Relaxed crystal structures

Si3C (P-4m2), relaxed in r2SCAN:
{"group": "P-4m2", "cell": {"a": 3.429, "c": 5}, "sites": [["Si", "1a", 0, 0, 0], ["Si", "2g", 0, 0.5, 0.297], ["C", "1c", 0.5, 0.5, 0.5]]}

PtAg5 (C2/m), relaxed in r2SCAN:
{"group": "C2/m", "cell": {"a": 4.981, "b": 8.642, "c": 4.983, "beta": 109.68}, "sites": [["Pt", "2a", 0, 0, 0], ["Ag", "4g", 0, 0.3325, 0], ["Ag", "2d", 0, 0.5, 0.5], ["Ag", "4h", 0, 0.1641, 0.5]]}

Y3Au (Pnma), relaxed in PBEsol:
{"group": "Pnma", "cell": {"a": 6.905, "b": 9.658, "c": 6.581}, "sites": [["Y", "4c", 0.0144, 0.25, 0.1196], ["Y", "8d", 0.1943, 0.0556, 0.6926], ["Au", "4c", 0.4095, 0.25, 0.958]]}

Ti8H (P-3m1), relaxed in r2SCAN:
{"group": "P-3m1", "cell": {"a": 5.89, "c": 4.66}, "sites": [["Ti", "2d", "1/3", "2/3", 0.2516], ["Ti", "6i", 0.17, 0.83, 0.7491], ["H", "1a", 0, 0, 0]]}

Hf2S (P63/mmc), relaxed in PBEsol:
{"group": "P6_3/mmc", "cell": {"a": 3.346, "c": 11.665}, "sites": [["Hf", "4f", "1/3", "2/3", 0.1013], ["S", "2b", 0, 0, 0.25]]}

PtAg5 (P-3m1), relaxed in r2SCAN:
{"group": "P-3m1", "cell": {"a": 2.859, "c": 14.215}, "sites": [["Pt", "1a", 0, 0, 0], ["Ag", "2d", "1/3", "2/3", 0.164], ["Ag", "2d", "1/3", "2/3", 0.6686], ["Ag", "1b", 0, 0, 0.5]]}
